Relaxed structures: I41/amd Sn(100) on I4/mcm Ta5Si3(101)

6 cells of Sn(100) on 2 of Ta5Si3(101), with [001] along [010]; the film is strained by +4.0% and −4.4% in the plane and +0.9% along its normal. The learned potential PET-MAD placed the film on the substrate, for up to three pairs of terminations. DFT then relaxed up to 6 Å on each side of the interface, with the rest of the substrate held and the rest of the film rigid, and the same atoms of each slab alone.

The interface (Si36Sn48Ta60), relaxed in r2SCAN+rVV10:
144
Lattice="-6.6064 7.4201 0 -8.334 -7.4201 0 0 0 38.4" pbc="T T F"
Si -11.831 0.615 7.599
Si -4.361 0.615 7.599
Ta -7.803 -6.829 7.712
Ta -6.939 0.591 7.712
Si -11.114 -3.287 7.754
Ta -9.776 -1.012 7.843
Ta -2.306 -1.012 7.843
Si -10.25 4.133 7.754
Ta -6.075 -4.385 8.116
Si -7.393 -2.093 8.109
Ta -5.211 3.035 8.116
Si -6.529 5.327 8.109
Ta -9.63 1.692 8.592
Ta -2.16 1.692 8.592
Ta -12.476 -1.502 9.141
Ta -5.005 -1.502 9.141
Si -8.184 -5.128 9.691
Si -7.32 2.292 9.691
Ta -9.519 -2.871 9.919
Ta -8.655 4.549 9.919
Ta -7.732 -0.253 9.989
Si -11.032 3.458 10.045
Si -3.562 3.458 10.045
Ta -6.868 7.168 9.989
Ta -12.426 1.206 10.239
Ta -4.955 1.206 10.239
Si -10.378 -0.43 10.439
Si -2.908 -0.43 10.439
Ta -6.818 -3.168 10.797
Ta -5.954 4.252 10.797
Ta -9.534 1.86 11.511
Ta -2.063 1.86 11.511
Si -13.464 -0.889 11.888
Si -5.994 -0.889 11.888
Ta -11.395 -2.489 12.156
Ta -3.925 -2.489 12.156
Si -5.306 -4.72 12.301
Ta -8.597 -1.02 12.281
Si -4.443 2.7 12.301
Ta -7.734 6.4 12.281
Ta -7.692 -5.849 12.419
Ta -6.828 1.571 12.419
Si -9.046 -3.603 12.665
Si -8.182 3.818 12.665
Ta -11.392 0.234 13.074
Ta -3.922 0.234 13.074
Ta -6.699 -3.039 13.753
Ta -5.835 4.381 13.753
Si -9.046 0.797 14.161
Si -1.576 0.797 14.161
Ta -10.4 3.043 14.408
Ta -2.93 3.043 14.408
Si -6.175 -5.497 14.544
Ta -9.478 -1.787 14.544
Ta -2.007 -1.787 14.544
Si -5.311 1.923 14.544
Ta -14.17 -0.313 14.68
Ta -6.699 -0.313 14.68
Si -12.07 -1.914 14.945
Si -4.614 -1.918 14.948
Ta -8.546 -4.677 15.325
Ta -7.691 2.75 15.316
Ta -11.249 0.385 16.002
Ta -3.788 0.377 15.99
Si -7.744 -2.404 16.447
Si -6.884 4.996 16.447
Ta -5.621 -3.995 16.623
Ta -4.752 3.415 16.606
Si -7.034 -6.235 16.792
Si -6.203 1.195 16.783
Ta -10.347 -2.587 16.9
Ta -2.888 -2.563 16.872
Ta -8.558 0.06 16.93
Ta -1.07 0.052 16.901
Si -9.933 2.302 17.259
Si -2.463 2.275 17.256
Ta -13.11 -1.27 17.501
Ta -5.639 -1.234 17.53
Ta -8.437 -4.533 18.221
Ta -7.579 2.904 18.254
Si -10.747 -0.672 18.556
Si -3.289 -0.669 18.56
Ta -4.663 1.547 18.82
Ta -12.142 1.571 18.911
Si -7.886 -6.98 19.032
Si -6.303 -3.281 19.109
Si -7.059 0.517 19.103
Ta -8.372 -1.721 19.222
Si -5.427 4.066 19.158
Ta -7.539 5.681 19.191
Ta -3.749 -3.315 19.287
Ta -11.18 -3.458 19.353
Ta -1.958 1.182 19.814
Ta -9.487 1.261 19.822
Ta -12.908 -1.167 20.256
Ta -5.53 -1.125 20.353
Sn -7.766 -4.891 21.014
Sn -7.997 3.445 21.148
Sn -10.206 -1.798 21.534
Sn -2.858 -1.247 21.603
Sn -4.814 1.297 21.803
Sn -7.865 0.283 21.939
Sn -11.714 0.717 21.954
Sn -10.972 3.463 21.997
Sn -6.694 7.117 21.955
Sn -10.605 -4.739 22.201
Sn -5.189 4.227 22.224
Sn -7.026 -2.541 22.613
Sn -9.339 -2.062 24.741
Sn -2.745 -1.031 24.76
Sn -11.554 0.341 24.847
Sn -5.06 1.413 24.844
Sn -7.214 3.937 24.831
Sn -10.041 -5.412 24.936
Sn -7.019 -4.732 24.904
Sn -12.271 -2.911 24.904
Sn -8.152 0.78 24.854
Sn -10.283 3.25 24.878
Sn -6.238 6.944 24.892
Sn -5.695 -1.55 25.026
Sn -6.932 -4.838 27.843
Sn -9.134 -2.365 27.843
Sn -6.173 -1.495 27.84
Sn -2.765 -1.128 27.843
Sn -11.336 0.109 27.843
Sn -8.375 0.979 27.84
Sn -4.967 1.346 27.843
Sn -2.006 2.215 27.84
Sn -10.578 3.452 27.84
Sn -7.169 3.819 27.843
Sn -4.208 4.689 27.84
Sn -6.411 7.162 27.84
Sn -7.099 -4.644 30.814
Sn -9.301 -2.17 30.814
Sn -5.997 -1.685 30.81
Sn -2.932 -0.934 30.814
Sn -11.503 0.303 30.814
Sn -8.199 0.788 30.81
Sn -5.134 1.54 30.814
Sn -1.83 2.025 30.81
Sn -10.401 3.262 30.81
Sn -7.336 4.013 30.814
Sn -4.032 4.499 30.81
Sn -6.234 6.972 30.81

The strained slab of I41/amd Sn(100) alone (Sn48), relaxed in r2SCAN+rVV10:
48
Lattice="-6.6064 7.4201 0 -8.334 -7.4201 0 0 0 22.4" pbc="T T F"
Sn -10.229 -5.242 6.83
Sn -6.948 -4.73 6.83
Sn -12.431 -2.768 6.83
Sn -9.151 -2.257 6.83
Sn -6.061 -1.531 6.83
Sn -2.782 -1.02 6.831
Sn -14.632 -0.295 6.829
Sn -11.353 0.216 6.83
Sn -8.263 0.942 6.83
Sn -4.984 1.453 6.83
Sn -10.465 3.415 6.829
Sn -7.186 3.927 6.829
Sn -10.124 -5.36 9.726
Sn -7.052 -4.615 9.727
Sn -12.326 -2.887 9.726
Sn -9.254 -2.141 9.727
Sn -5.957 -1.65 9.726
Sn -2.885 -0.904 9.728
Sn -14.528 -0.413 9.726
Sn -11.457 0.332 9.727
Sn -8.159 0.823 9.726
Sn -5.088 1.569 9.727
Sn -10.361 3.297 9.725
Sn -7.29 4.042 9.727
Sn -10.291 -5.172 12.678
Sn -6.882 -4.805 12.681
Sn -12.493 -2.698 12.678
Sn -9.084 -2.331 12.681
Sn -6.124 -1.462 12.678
Sn -2.715 -1.095 12.681
Sn -14.695 -0.225 12.678
Sn -11.286 0.142 12.681
Sn -8.326 1.012 12.678
Sn -4.917 1.379 12.681
Sn -10.528 3.485 12.678
Sn -7.119 3.852 12.681
Sn -10.114 -5.362 15.648
Sn -12.316 -2.888 15.648
Sn -5.947 -1.652 15.648
Sn -14.518 -0.415 15.648
Sn -8.149 0.822 15.648
Sn -10.351 3.295 15.648
Sn -7.049 -4.61 15.652
Sn -9.252 -2.137 15.652
Sn -2.882 -0.9 15.652
Sn -11.454 0.336 15.652
Sn -5.085 1.573 15.652
Sn -7.287 4.046 15.652

The interface (Si36Sn48Ta60), relaxed in r2SCAN+rVV10:
144
Lattice="-6.6064 7.4201 0 -8.334 -7.4201 0 0 0 38.4" pbc="T T F"
Ta -8.745 -3.987 7.625
Ta -7.881 3.433 7.625
Si -11.826 0.545 7.85
Si -4.356 0.545 7.85
Ta -7.811 -6.697 7.908
Si -11.171 -3.259 7.885
Si -3.7 -3.259 7.885
Ta -6.947 0.723 7.908
Ta -9.685 -1.087 8.096
Ta -2.214 -1.087 8.096
Si -7.214 -2.003 8.181
Si -6.35 5.417 8.181
Ta -6.053 -4.403 8.376
Ta -5.189 3.018 8.376
Ta -9.709 1.71 8.868
Ta -2.239 1.71 8.868
Ta -12.427 -1.539 9.426
Ta -4.957 -1.539 9.426
Si -8.2 -5.155 9.975
Si -7.336 2.266 9.975
Ta -9.553 -2.902 10.158
Ta -7.738 -0.287 10.204
Ta -8.69 4.518 10.158
Ta -6.874 7.133 10.204
Si -11.041 3.437 10.326
Si -3.571 3.437 10.326
Ta -12.441 1.174 10.501
Ta -4.97 1.174 10.501
Si -10.361 -0.424 10.705
Si -2.891 -0.424 10.705
Ta -6.822 -3.177 11.07
Ta -5.958 4.243 11.07
Ta -9.532 1.86 11.795
Ta -2.062 1.86 11.795
Si -13.473 -0.894 12.137
Si -6.003 -0.894 12.137
Ta -11.392 -2.493 12.411
Ta -3.922 -2.493 12.411
Si -5.311 -4.728 12.547
Ta -8.614 -1.018 12.547
Ta -1.144 -1.018 12.547
Si -4.447 2.692 12.547
Ta -7.692 -5.849 12.684
Ta -6.828 1.571 12.684
Si -9.046 -3.603 12.93
Si -8.182 3.818 12.93
Ta -11.392 0.234 13.338
Ta -3.922 0.234 13.338
Ta -6.699 -3.039 14.018
Ta -5.835 4.381 14.018
Si -9.046 0.797 14.426
Si -1.576 0.797 14.426
Ta -10.4 3.043 14.673
Ta -2.93 3.043 14.673
Si -6.19 -5.502 14.798
Ta -9.48 -1.801 14.83
Si -5.317 1.92 14.79
Ta -8.618 5.62 14.843
Ta -14.16 -0.318 14.947
Ta -6.684 -0.319 14.925
Si -12.087 -1.924 15.218
Si -4.615 -1.925 15.221
Ta -8.554 -4.681 15.615
Ta -7.686 2.746 15.584
Ta -11.269 0.376 16.247
Ta -3.784 0.372 16.248
Si -7.706 -2.408 16.692
Si -6.864 5.007 16.712
Ta -5.601 -4.028 16.889
Ta -4.739 3.411 16.873
Si -6.177 1.178 17.041
Si -7.058 -6.236 17.079
Ta -10.34 -2.591 17.143
Ta -1.078 0.048 17.167
Ta -8.534 0.057 17.159
Ta -9.505 4.838 17.18
Si -9.913 2.284 17.499
Si -2.447 2.276 17.514
Ta -13.105 -1.25 17.857
Ta -5.626 -1.247 17.856
Ta -7.538 2.873 18.497
Ta -8.442 -4.576 18.579
Si -10.738 -0.622 18.703
Si -3.28 -0.613 18.779
Ta -4.64 1.603 19.127
Ta -12.148 1.578 19.198
Si -6.337 -3.293 19.305
Si -5.454 4.138 19.338
Ta -8.462 -1.696 19.433
Si -14.497 0.391 19.381
Si -6.93 0.445 19.35
Ta -11.203 -3.371 19.519
Ta -7.61 5.672 19.454
Ta -10.358 3.961 19.591
Ta -9.331 1.153 19.935
Ta -1.969 1.202 20.097
Sn -7.679 3.212 21.44
Sn -11.135 -0.904 21.456
Sn -9.143 -3.592 21.604
Sn -7.042 -5.642 21.805
Sn -2.869 -1.623 21.774
Sn -5.933 -2.494 21.872
Sn -5.034 0.497 21.87
Sn -4.135 3.232 21.888
Sn -5.881 5.996 21.875
Sn -8.002 -0.218 22.044
Sn -10.722 2.368 22.016
Sn -1.375 0.756 22.818
Sn -9.121 -3.146 24.725
Sn -11.305 -0.747 24.652
Sn -7.327 3.005 24.71
Sn -2.878 -1.974 24.781
Sn -5.092 0.367 24.836
Sn -4.41 3.984 24.805
Sn -6.54 6.298 24.82
Sn -6.959 -5.745 24.854
Sn -6.158 -2.514 24.858
Sn -8.321 0.074 24.876
Sn -10.61 2.574 24.881
Sn -2.422 1.788 25.161
Sn -7.152 -5.506 27.811
Sn -9.354 -3.033 27.811
Sn -5.945 -2.666 27.814
Sn -2.985 -1.796 27.811
Sn -11.556 -0.56 27.811
Sn -8.148 -0.193 27.814
Sn -5.187 0.677 27.811
Sn -1.778 1.044 27.814
Sn -10.35 2.281 27.814
Sn -7.389 3.15 27.811
Sn -3.981 3.517 27.814
Sn -6.183 5.991 27.814
Sn -6.975 -5.697 30.781
Sn -9.177 -3.223 30.781
Sn -6.113 -2.472 30.785
Sn -2.808 -1.987 30.781
Sn -11.38 -0.75 30.781
Sn -8.315 0.002 30.785
Sn -5.01 0.487 30.781
Sn -1.946 1.238 30.785
Sn -10.517 2.475 30.785
Sn -7.213 2.96 30.781
Sn -4.148 3.712 30.785
Sn -6.35 6.185 30.785

The interface (Si36Sn48Ta60), relaxed in r2SCAN+rVV10:
144
Lattice="-6.6064 7.4201 0 -8.334 -7.4201 0 0 0 38.4" pbc="T T F"
Ta -12.715 -1.639 7.356
Ta -5.244 -1.639 7.356
Ta -8.675 -4.041 7.986
Ta -7.812 3.379 7.986
Si -11.774 0.624 8.136
Si -4.304 0.624 8.136
Si -11.097 -3.339 8.224
Si -10.233 4.081 8.224
Ta -7.747 -6.791 8.348
Ta -6.883 0.63 8.348
Ta -9.776 -1.066 8.491
Ta -2.305 -1.066 8.491
Ta -6.019 -4.32 8.759
Si -7.349 -2.011 8.831
Ta -5.155 3.1 8.759
Si -6.486 5.409 8.831
Ta -9.675 1.712 9.3
Ta -2.204 1.712 9.3
Ta -12.419 -1.546 9.978
Ta -4.949 -1.546 9.978
Si -8.178 -5.134 10.381
Si -7.314 2.286 10.381
Ta -9.559 -2.883 10.582
Ta -8.695 4.537 10.582
Ta -7.731 -0.252 10.689
Ta -6.867 7.168 10.689
Si -11.04 3.429 10.752
Si -3.57 3.429 10.752
Ta -12.437 1.197 10.916
Ta -4.967 1.197 10.916
Si -10.341 -0.391 11.134
Si -2.871 -0.391 11.134
Ta -6.833 -3.173 11.537
Ta -5.969 4.247 11.537
Ta -9.526 1.877 12.235
Ta -2.056 1.877 12.235
Si -13.467 -0.888 12.607
Si -5.997 -0.888 12.607
Ta -11.392 -2.493 12.854
Ta -3.922 -2.493 12.854
Si -5.311 -4.728 12.99
Ta -8.614 -1.018 12.99
Ta -1.144 -1.018 12.99
Si -4.447 2.692 12.99
Ta -7.692 -5.849 13.126
Ta -6.828 1.571 13.126
Si -9.046 -3.603 13.373
Si -8.182 3.818 13.373
Ta -11.392 0.234 13.781
Ta -3.922 0.234 13.781
Ta -6.699 -3.039 14.46
Ta -5.835 4.381 14.46
Si -9.046 0.797 14.868
Si -1.576 0.797 14.868
Ta -10.396 3.049 15.114
Ta -2.934 3.04 15.13
Si -12.785 1.915 15.233
Si -5.322 1.91 15.239
Ta -9.48 -1.801 15.293
Ta -8.611 5.621 15.282
Ta -14.16 -0.326 15.368
Ta -6.694 -0.325 15.386
Si -12.089 -1.928 15.666
Si -4.616 -1.917 15.652
Ta -8.545 -4.659 16.019
Ta -7.682 2.75 16.043
Ta -11.255 0.362 16.701
Ta -3.781 0.379 16.703
Si -7.727 -2.409 17.177
Si -6.864 5.003 17.165
Ta -5.63 -4.023 17.32
Ta -4.75 3.393 17.315
Si -7.047 -6.249 17.474
Si -6.183 1.167 17.501
Ta -10.387 -2.6 17.613
Ta -2.907 -2.579 17.591
Ta -8.56 0.043 17.611
Ta -1.065 0.068 17.614
Si -9.918 2.298 17.848
Si -2.474 2.266 18.046
Ta -5.587 -1.263 18.295
Ta -13.126 -1.247 18.303
Ta -8.427 -4.544 18.869
Ta -7.598 2.826 18.931
Si -10.807 -0.62 19.207
Si -3.194 -0.548 19.169
Ta -12.206 1.619 19.584
Ta -4.752 1.567 19.647
Si -6.381 -3.248 19.745
Si -5.533 4.114 19.704
Si -7.928 -6.949 19.794
Si -7.023 0.344 19.779
Ta -8.516 -1.761 19.887
Ta -7.601 5.674 19.892
Ta -11.304 -3.363 20.036
Ta -10.347 4.017 19.953
Sn -9.509 1.238 20.864
Sn -8.804 -4.336 21.768
Sn -3.998 -0.924 21.758
Sn -3.289 2.115 22.145
Sn -8.249 3.919 22.118
Sn -0.957 -0.067 22.243
Sn -12.662 0.486 22.247
Sn -6.365 1.666 22.231
Sn -5.132 5.065 22.179
Sn -5.264 -3.99 22.273
Sn -10.304 -1.528 22.261
Sn -7.068 -1.394 22.342
Sn -8.371 -4.473 24.97
Sn -3.939 -0.824 25.018
Sn -10.576 -2.09 25.12
Sn -0.848 -0.112 25.13
Sn -12.598 0.558 25.138
Sn -9.562 1.168 25.081
Sn -3.215 2.326 25.06
Sn -8.554 4.073 25.073
Sn -5.459 4.775 25.095
Sn -5.266 -3.71 25.17
Sn -7.562 -1.273 25.172
Sn -6.207 1.559 25.175
Sn -8.401 -4.359 28.076
Sn -4.992 -3.992 28.078
Sn -10.603 -1.885 28.076
Sn -7.194 -1.518 28.078
Sn -4.234 -0.648 28.076
Sn -0.825 -0.281 28.078
Sn -12.805 0.588 28.076
Sn -9.396 0.955 28.078
Sn -6.436 1.825 28.076
Sn -3.027 2.192 28.078
Sn -8.638 4.298 28.076
Sn -5.229 4.665 28.078
Sn -8.224 -4.549 31.045
Sn -5.159 -3.797 31.049
Sn -10.426 -2.075 31.045
Sn -7.361 -1.324 31.049
Sn -4.057 -0.839 31.045
Sn -0.992 -0.087 31.049
Sn -12.628 0.398 31.045
Sn -9.563 1.15 31.049
Sn -6.259 1.635 31.045
Sn -3.194 2.386 31.049
Sn -8.461 4.108 31.045
Sn -5.396 4.86 31.049
